Relaxed point defects in CuBeBr3 (Pmna)

Each is one defect in a periodic cell, named by the atoms that it adds and removes. Nearby atoms may have rearranged, and its site needn't be the most stable one. Unless it was free, the lattice is the bulk crystal's, which may come from another functional.

Se in place of one Br atom (Be32Br95Cu32Se, charge -1), relaxed in r2SCAN+rVV10:
160
Lattice="0 10.9841 0 0 5.492 -10.957 -32.7873 0 0" pbc="T T T"
Cu -23.105 13.762 -10.95
Cu -23.162 8.133 -10.865
Cu -26 10.957 -10.943
Cu -25.921 5.575 -10.839
Br -19.126 6.7 -9.753
Br -13.648 6.705 -9.751
Br -16.387 9.784 -9.751
Br -19.111 12.223 -9.762
Br -13.644 12.196 -9.75
Br -21.667 9.703 -9.675
Br -16.384 15.272 -9.746
Se -24.594 6.916 -9.58
Br -8.199 6.889 -9.587
Br -11.112 9.667 -9.632
Br -5.277 9.672 -9.553
Br -24.591 12.397 -9.585
Br -8.198 12.381 -9.587
Br -27.544 15.144 -9.558
Br -21.641 15.148 -9.619
Br -11.114 15.16 -9.633
Br -5.275 15.166 -9.55
Br -27.516 9.702 -9.505
Br -30.056 6.696 -9.421
Br -2.745 6.707 -9.425
Br -0.009 9.782 -9.425
Br -30.072 12.221 -9.413
Br -2.749 12.198 -9.424
Br -0.014 15.267 -9.43
Cu -23.279 5.552 -8.324
Cu -26.033 8.125 -8.309
Be -31.391 5.487 -8.218
Be -28.631 5.479 -8.214
Cu -9.649 5.491 -8.217
Be -4.108 5.493 -8.219
Be -1.355 5.493 -8.22
Cu -6.689 8.232 -8.233
Be -31.4 10.997 -8.214
Be -28.645 11.011 -8.209
Cu -23.174 10.951 -8.231
Cu -9.648 10.984 -8.216
Be -4.112 10.984 -8.22
Be -1.361 10.985 -8.218
Cu -6.688 13.726 -8.232
Cu -26.088 13.756 -8.224
Br -30.071 4.272 -7.006
Br -2.745 4.28 -7.013
Br -0.01 6.7 -7.01
Br -30.066 9.786 -7.01
Br -2.749 9.77 -7.015
Br -0.024 12.195 -7.003
Br -8.192 4.088 -6.858
Br -27.548 6.803 -6.869
Br -5.279 6.804 -6.892
Br -8.192 9.58 -6.857
Br -27.515 12.314 -6.867
Br -5.28 12.296 -6.892
Br -24.567 4.043 -6.826
Br -21.678 6.749 -6.797
Br -11.112 6.809 -6.803
Br -24.623 9.606 -6.831
Br -21.683 12.285 -6.799
Br -11.113 12.3 -6.803
Br -19.117 4.269 -6.67
Br -13.647 4.281 -6.685
Br -16.388 6.695 -6.683
Br -19.132 9.765 -6.689
Br -13.649 9.771 -6.685
Br -16.389 12.189 -6.689
Cu -9.683 2.746 -5.48
Cu -26.012 5.471 -5.527
Be -20.54 5.487 -5.467
Be -17.786 5.486 -5.469
Be -15.036 5.491 -5.477
Be -12.282 5.492 -5.479
Cu -6.761 5.49 -5.483
Cu -23.099 8.237 -5.53
Cu -9.684 8.238 -5.479
Be -20.548 10.973 -5.478
Be -17.792 10.977 -5.485
Be -15.04 10.984 -5.48
Be -12.285 10.984 -5.479
Cu -6.761 10.983 -5.482
Cu -23.103 2.724 -5.435
Cu -26.004 11.005 -5.443
Br -16.376 4.281 -4.264
Br -19.117 6.7 -4.262
Br -13.646 6.706 -4.273
Br -16.387 9.776 -4.272
Br -19.128 12.185 -4.277
Br -13.651 12.196 -4.274
Br -11.112 4.175 -4.156
Br -21.68 9.662 -4.156
Br -11.113 9.669 -4.156
Br -27.504 4.175 -4.061
Br -21.655 4.167 -4.127
Br -5.277 4.183 -4.069
Br -24.598 6.891 -4.149
Br -8.194 6.891 -4.106
Br -27.534 9.659 -4.09
Br -5.278 9.675 -4.069
Br -24.588 12.382 -4.051
Br -8.194 12.385 -4.104
Br -0.026 9.771 -3.956
Br -30.071 12.191 -3.959
Br -0.007 4.283 -3.945
Br -30.053 6.692 -3.944
Br -2.741 6.706 -3.944
Br -2.747 12.199 -3.946
Cu -23.164 5.517 -2.766
Cu -26.088 8.223 -2.771
Be -31.401 10.976 -2.753
Be -28.648 10.981 -2.753
Cu -6.687 2.748 -2.739
Cu -26.082 2.767 -2.681
Be -31.389 5.486 -2.733
Be -28.635 5.483 -2.737
Cu -9.649 5.493 -2.741
Be -4.107 5.493 -2.739
Be -1.353 5.492 -2.737
Cu -6.688 8.238 -2.742
Cu -23.148 10.965 -2.682
Cu -9.648 10.985 -2.74
Be -4.11 10.986 -2.738
Be -1.361 10.984 -2.74
Br -30.069 9.761 -1.551
Br -0.007 1.204 -1.536
Br -30.051 4.271 -1.531
Br -2.743 4.279 -1.533
Br -0.005 6.698 -1.529
Br -2.747 9.771 -1.533
Br -27.51 1.267 -1.425
Br -5.277 1.314 -1.408
Br -24.558 4.125 -1.385
Br -8.196 4.092 -1.377
Br -27.505 6.796 -1.414
Br -5.276 6.805 -1.411
Br -24.623 9.551 -1.385
Br -8.196 9.583 -1.377
Br -21.634 1.326 -1.345
Br -11.115 1.316 -1.326
Br -21.668 6.833 -1.347
Br -11.114 6.808 -1.326
Br -16.384 1.212 -1.207
Br -19.118 4.301 -1.212
Br -13.645 4.279 -1.205
Br -16.371 6.706 -1.215
Br -19.116 9.768 -1.211
Br -13.649 9.773 -1.206
Be -17.792 0 -0.002
Be -15.039 0.002 0
Be -12.285 0.001 0
Cu -9.687 2.746 -0.003
Be -20.538 5.524 -0.01
Be -17.783 5.508 -0.004
Be -15.034 5.494 -0.001
Be -12.281 5.491 0.001
Cu -6.76 5.491 -0.005
Cu -9.687 8.239 -0.002
Be -20.553 10.978 -0.003
Cu -6.76 10.983 -0.004

Se in place of one Br atom (Be32Br95Cu32Se, charge +1), relaxed in r2SCAN+rVV10:
160
Lattice="0 10.9841 0 0 5.492 -10.957 -32.7873 0 0" pbc="T T T"
Be -15.017 5.494 -10.956
Cu -23.112 13.757 -10.956
Cu -26.033 10.983 -10.95
Cu -25.991 5.595 -10.809
Cu -23.124 8.143 -10.835
Br -19.128 6.701 -9.75
Br -16.391 9.784 -9.752
Br -19.121 12.22 -9.756
Br -13.643 12.198 -9.75
Br -13.644 6.707 -9.749
Br -16.384 15.269 -9.747
Se -24.596 6.908 -9.591
Br -8.195 6.888 -9.588
Br -21.663 9.701 -9.633
Br -11.11 9.666 -9.629
Br -5.274 9.669 -9.553
Br -24.591 12.397 -9.569
Br -8.195 12.382 -9.587
Br -27.52 15.143 -9.557
Br -21.643 15.145 -9.623
Br -11.112 15.158 -9.63
Br -5.272 15.163 -9.552
Br -27.509 9.715 -9.5
Br -30.038 6.71 -9.419
Br -2.737 6.707 -9.425
Br -32.781 9.783 -9.42
Br -30.051 12.222 -9.408
Br -2.743 12.198 -9.427
Br -32.781 15.272 -9.426
Cu -23.194 5.59 -8.359
Cu -26.058 8.141 -8.367
Be -31.415 5.498 -8.215
Be -28.669 5.493 -8.219
Cu -9.642 5.491 -8.217
Be -4.106 5.492 -8.219
Be -1.366 5.493 -8.218
Cu -6.685 8.233 -8.232
Be -31.425 11.001 -8.209
Be -28.685 11.025 -8.186
Cu -23.167 10.96 -8.189
Cu -9.641 10.984 -8.215
Be -4.111 10.984 -8.22
Be -1.372 10.987 -8.217
Cu -6.684 13.726 -8.232
Cu -26.095 13.751 -8.182
Br -30.038 4.288 -7.007
Br -2.738 4.278 -7.013
Br 0.001 6.704 -7.007
Br -30.051 9.797 -6.994
Br -2.742 9.77 -7.013
Br -0.013 12.202 -7.003
Br -24.551 4.139 -6.879
Br -8.189 4.089 -6.856
Br -27.501 6.825 -6.896
Br -5.276 6.805 -6.891
Br -8.189 9.581 -6.855
Br -27.505 12.33 -6.851
Br -5.277 12.299 -6.891
Br -21.676 6.777 -6.788
Br -11.109 6.81 -6.806
Br -24.625 9.577 -6.833
Br -21.688 12.303 -6.801
Br -11.112 12.301 -6.805
Br -19.131 4.274 -6.663
Br -13.645 4.279 -6.686
Br -16.392 6.693 -6.68
Br -19.147 9.776 -6.682
Br -13.651 9.77 -6.685
Br -16.396 12.19 -6.688
Cu -23.117 2.765 -5.48
Cu -26.043 5.487 -5.494
Be -20.496 5.488 -5.455
Be -17.753 5.487 -5.462
Be -15.016 5.489 -5.475
Be -12.277 5.493 -5.48
Cu -6.75 5.49 -5.482
Cu -23.11 8.232 -5.499
Cu -9.681 8.239 -5.478
Cu -26.023 10.993 -5.456
Be -20.512 10.988 -5.473
Be -17.766 10.983 -5.479
Be -15.025 10.984 -5.48
Be -12.282 10.984 -5.479
Cu -6.75 10.984 -5.481
Cu -9.68 13.73 -5.482
Br -16.378 4.278 -4.261
Br -19.126 6.702 -4.255
Br -13.644 6.706 -4.272
Br -16.394 9.777 -4.27
Br -19.138 12.197 -4.271
Br -13.651 12.197 -4.273
Br -11.109 4.174 -4.155
Br -21.698 9.675 -4.154
Br -11.112 9.667 -4.154
Br -27.484 4.181 -4.052
Br -21.681 4.173 -4.125
Br -5.275 4.18 -4.071
Br -24.592 6.879 -4.096
Br -8.191 6.891 -4.107
Br -27.505 9.658 -4.078
Br -5.274 9.672 -4.07
Br -24.588 12.407 -4.095
Br -8.191 12.384 -4.106
Br -32.78 4.284 -3.945
Br -30.034 6.701 -3.94
Br -2.736 6.705 -3.946
Br -0.002 9.777 -3.948
Br -30.041 12.198 -3.94
Br -2.739 12.199 -3.946
Cu -6.683 2.747 -2.739
Cu -26.087 2.773 -2.696
Be -31.412 5.489 -2.734
Be -28.67 5.495 -2.729
Cu -23.173 5.485 -2.709
Cu -9.642 5.492 -2.741
Be -4.107 5.493 -2.74
Be -1.365 5.492 -2.738
Cu -26.087 8.246 -2.73
Cu -6.683 8.238 -2.742
Be -31.419 10.983 -2.739
Be -28.676 10.97 -2.746
Cu -23.156 10.99 -2.711
Cu -9.643 10.985 -2.741
Be -4.108 10.986 -2.739
Be -1.369 10.986 -2.737
Br 0.003 1.208 -1.528
Br -30.033 4.278 -1.528
Br -2.738 4.279 -1.534
Br -32.781 6.7 -1.53
Br -30.047 9.765 -1.537
Br -2.74 9.771 -1.533
Br -27.484 1.279 -1.423
Br -5.274 1.316 -1.408
Br -8.193 4.092 -1.375
Br -27.494 6.806 -1.401
Br -5.273 6.807 -1.41
Br -24.612 9.596 -1.366
Br -8.193 9.583 -1.376
Br -21.659 1.321 -1.319
Br -11.113 1.318 -1.329
Br -24.559 4.068 -1.31
Br -21.683 6.826 -1.326
Br -11.112 6.809 -1.328
Br -16.384 1.211 -1.208
Br -19.131 4.298 -1.204
Br -13.645 4.278 -1.206
Br -16.377 6.706 -1.216
Br -19.119 9.772 -1.213
Br -13.647 9.771 -1.206
Be -17.751 0.001 -0.001
Be -12.279 0.001 0
Cu -9.684 2.746 -0.003
Be -20.494 5.52 -0.001
Be -17.751 5.508 -0.003
Be -15.016 5.495 -0.002
Be -12.277 5.491 0.001
Cu -6.749 5.491 -0.004
Cu -9.684 8.239 -0.002
Be -20.488 10.975 -0.001
Cu -6.749 10.982 -0.003

Se in place of one Br atom (Be32Br95Cu32Se, atomic moments summing to 0.9 μB), relaxed in r2SCAN+rVV10:
160
Lattice="0 10.9841 0 0 5.492 -10.957 -32.7873 0 0" pbc="T T T"
Cu -25.987 5.538 -10.81
Cu -23.137 8.141 -10.797
Br -19.131 6.696 -9.754
Br -16.398 9.786 -9.753
Br -19.123 12.218 -9.767
Br -13.652 12.198 -9.751
Br -16.39 15.269 -9.751
Br -13.651 6.705 -9.749
Se -24.613 6.88 -9.596
Br -8.199 6.888 -9.587
Br -21.652 9.699 -9.643
Br -11.118 9.667 -9.631
Br -5.273 9.67 -9.554
Br -24.594 12.386 -9.579
Br -8.198 12.38 -9.587
Br -27.558 15.101 -9.58
Br -21.635 15.121 -9.622
Br -11.119 15.159 -9.631
Br -5.271 15.164 -9.551
Br -27.527 9.721 -9.507
Br -30.049 6.694 -9.432
Br -2.738 6.705 -9.426
Br -0.001 9.785 -9.421
Br -30.069 12.226 -9.403
Br -2.745 12.199 -9.424
Br -0.004 15.266 -9.427
Cu -23.215 5.558 -8.376
Cu -26.055 8.146 -8.378
Be -31.417 5.49 -8.219
Be -28.67 5.466 -8.237
Cu -9.649 5.491 -8.215
Be -4.119 5.493 -8.219
Be -1.373 5.492 -8.219
Cu -6.692 8.232 -8.233
Be -31.43 11 -8.206
Be -28.687 11.028 -8.186
Cu -23.174 10.951 -8.205
Cu -9.648 10.984 -8.215
Be -4.125 10.983 -8.22
Be -1.382 10.987 -8.216
Cu -26.101 13.74 -8.203
Cu -6.691 13.725 -8.232
Br -30.053 4.281 -7.005
Br -2.74 4.28 -7.012
Br 0.001 6.702 -7.013
Br -30.062 9.793 -6.998
Br -2.746 9.768 -7.014
Br -0.022 12.199 -6.998
Br -24.56 4.102 -6.885
Br -8.193 4.088 -6.858
Br -27.506 6.791 -6.924
Br -5.274 6.805 -6.891
Br -8.193 9.58 -6.857
Br -27.518 12.327 -6.854
Br -5.276 12.297 -6.891
Br -21.685 6.762 -6.813
Br -11.121 6.809 -6.804
Br -24.63 9.567 -6.848
Br -21.689 12.287 -6.807
Br -11.121 12.301 -6.804
Br -19.131 4.264 -6.675
Br -13.656 4.279 -6.684
Br -16.4 6.693 -6.685
Br -19.143 9.767 -6.69
Br -13.659 9.77 -6.685
Br -16.404 12.189 -6.686
Cu -23.118 2.748 -5.482
Cu -26.036 5.468 -5.515
Be -20.521 5.478 -5.478
Be -17.77 5.485 -5.473
Be -15.024 5.49 -5.476
Be -12.276 5.492 -5.478
Cu -6.762 5.49 -5.483
Cu -23.101 8.224 -5.514
Cu -9.685 8.238 -5.479
Cu -26.015 10.992 -5.463
Be -20.528 10.974 -5.482
Be -17.776 10.978 -5.481
Be -15.028 10.983 -5.48
Be -12.277 10.983 -5.479
Cu -6.764 10.983 -5.483
Cu -9.685 13.73 -5.48
Br -16.393 4.283 -4.263
Br -19.143 6.699 -4.276
Br -13.657 6.706 -4.274
Br -16.4 9.774 -4.271
Br -19.148 12.187 -4.276
Br -13.66 12.194 -4.274
Br -11.119 4.174 -4.154
Br -21.691 9.659 -4.16
Br -11.12 9.667 -4.155
Br -27.49 4.169 -4.064
Br -21.679 4.164 -4.141
Br -5.271 4.182 -4.069
Br -24.591 6.864 -4.128
Br -8.195 6.891 -4.106
Br -27.525 9.648 -4.1
Br -5.274 9.673 -4.07
Br -24.587 12.394 -4.093
Br -8.195 12.384 -4.105
Br -30.036 6.686 -3.95
Br -0.014 9.77 -3.959
Br -30.05 12.186 -3.951
Br -32.783 4.28 -3.947
Br -2.733 6.705 -3.944
Br -2.742 12.2 -3.945
Cu -26.092 8.222 -2.775
Be -31.422 10.972 -2.753
Be -28.67 10.96 -2.757
Cu -6.689 2.747 -2.74
Cu -26.086 2.761 -2.698
Be -31.408 5.482 -2.738
Be -28.662 5.478 -2.739
Cu -23.179 5.476 -2.734
Cu -9.649 5.492 -2.741
Be -4.116 5.492 -2.739
Be -1.367 5.49 -2.739
Cu -6.69 8.237 -2.741
Cu -23.149 10.972 -2.717
Cu -9.648 10.984 -2.741
Be -4.122 10.985 -2.739
Be -1.377 10.981 -2.743
Br -30.06 9.748 -1.557
Br 0.002 1.198 -1.536
Br -30.039 4.266 -1.533
Br -2.735 4.278 -1.534
Br -32.777 6.695 -1.532
Br -2.742 9.771 -1.533
Br -27.492 1.26 -1.428
Br -5.273 1.315 -1.407
Br -8.197 4.091 -1.378
Br -27.503 6.794 -1.419
Br -5.271 6.805 -1.41
Br -24.624 9.569 -1.386
Br -8.196 9.582 -1.377
Br -21.676 1.307 -1.305
Br -11.119 1.318 -1.328
Br -24.556 4.063 -1.325
Br -21.686 6.814 -1.342
Br -11.12 6.809 -1.327
Br -16.389 1.213 -1.209
Br -19.13 4.295 -1.214
Br -13.653 4.279 -1.205
Br -16.382 6.707 -1.217
Br -19.122 9.772 -1.22
Br -13.653 9.771 -1.205
Be -15.019 0.003 0
Be -12.272 0 0
Cu -9.686 2.746 -0.002
Cu -26.024 5.485 -0.007
Be -20.506 5.52 -0.017
Be -17.76 5.506 -0.01
Be -15.019 5.496 -0.002
Be -12.272 5.492 0.001
Cu -6.762 5.49 -0.006
Cu -9.687 8.238 -0.002
Cu -23.116 8.26 -0.009
Be -20.508 10.965 0
Be -17.762 10.984 -0.007
Cu -6.762 10.982 -0.004
